Relaxed structures from a DFT study of Ruddlesden-Popper Sr5Ti4O13; (001) film at +1% biaxial strain

They can include metastable forms, forms that only their symmetry keeps from distorting, and reference structures, such as a clean host or a free molecule. Many lattices were held, and may come from another functional. Learned potentials proposed many of the starting structures, and made any amorphous part.

A crystal, started in the Ruddlesden–Popper n = 4 structure (Sr5Ti4O13), loosely relaxed in PBEsol while clamped as a (001) film:
{"group": "Fmm2", "cell": {"a": 5.55, "b": 35.567, "c": 5.55}, "sites": [["O", "4a", 0, 0, 0.008], ["O", "8c", 0, 0.1089, 0.0072], ["O", "8c", 0, 0.2185, 0.0052], ["O", "16e", 0.2494, 0.1632, 0.7532], ["O", "16e", 0.2498, 0.0545, 0.7553], ["Sr", "4a", 0, 0, 0.4895], ["Sr", "8c", 0, 0.1079, 0.4911], ["Sr", "8c", 0, 0.2124, 0.4963], ["Ti", "8c", 0, 0.0546, 0.9875], ["Ti", "8c", 0, 0.1643, 0.9927]]}

A crystal, started in the Ruddlesden–Popper n = 4 structure (Sr5Ti4O13), relaxed in PBEsol while clamped as a (001) film:
{"group": "Cmc2_1", "cell": {"a": 35.536, "b": 5.55, "c": 5.55}, "sites": [["O", "4a", 0, 0.2747, 0.0095], ["O", "8b", 0.0519, 0.0011, 0.7563], ["O", "8b", 0.057, 0.4999, 0.7572], ["O", "8b", 0.1088, 0.2279, 0.0087], ["O", "8b", 0.1612, 0.4988, 0.7545], ["O", "8b", 0.1652, 0.0005, 0.7548], ["O", "8b", 0.2185, 0.2672, 0.0069], ["Sr", "4a", 0, 0.2506, 0.4911], ["Sr", "8b", 0.1079, 0.249, 0.493], ["Sr", "8b", 0.2125, 0.2549, 0.4978], ["Ti", "8b", 0.0545, 0.2503, 0.9887], ["Ti", "8b", 0.1643, 0.2493, 0.994]]}

A crystal, started in the Ruddlesden–Popper n = 4 structure (Sr5Ti4O13), relaxed in r2SCAN+rVV10 while clamped as a (001) film:
{"group": "Cmc2_1", "cell": {"a": 35.651, "b": 5.56, "c": 5.56}, "sites": [["O", "4a", 0, 0.2521, 0.0078], ["O", "8b", 0.0542, 0.0007, 0.7561], ["O", "8b", 0.0546, 0.4994, 0.7562], ["O", "8b", 0.1088, 0.2482, 0.0068], ["O", "8b", 0.1629, 0.4992, 0.7539], ["O", "8b", 0.1632, 0.0007, 0.7539], ["O", "8b", 0.2183, 0.2513, 0.005], ["Sr", "4a", 0, 0.2501, 0.4933], ["Sr", "8b", 0.1078, 0.2499, 0.495], ["Sr", "8b", 0.2125, 0.2503, 0.4988], ["Ti", "8b", 0.0545, 0.25, 0.9903], ["Ti", "8b", 0.1641, 0.2499, 0.9955]]}

A crystal, started in the Ruddlesden–Popper n = 4 structure (Sr5Ti4O13), relaxed in LDA while clamped as a (001) film:
{"group": "Cmc2_1", "cell": {"a": 35.214, "b": 5.496, "c": 5.496}, "sites": [["O", "4a", 0, 0.2788, 0.0059], ["O", "8b", 0.0514, 0.0015, 0.7525], ["O", "8b", 0.0574, 0.4988, 0.2551], ["O", "8b", 0.1089, 0.2244, 0.005], ["O", "8b", 0.1609, 0.4993, 0.7522], ["O", "8b", 0.1655, 0.0002, 0.253], ["O", "8b", 0.2186, 0.2693, 0.0039], ["Sr", "4a", 0, 0.2501, 0.4948], ["Sr", "8b", 0.1079, 0.2492, 0.4972], ["Sr", "8b", 0.2125, 0.2551, 0.5002], ["Ti", "8b", 0.0546, 0.2503, 0.994], ["Ti", "8b", 0.1643, 0.2492, 0.9987]]}
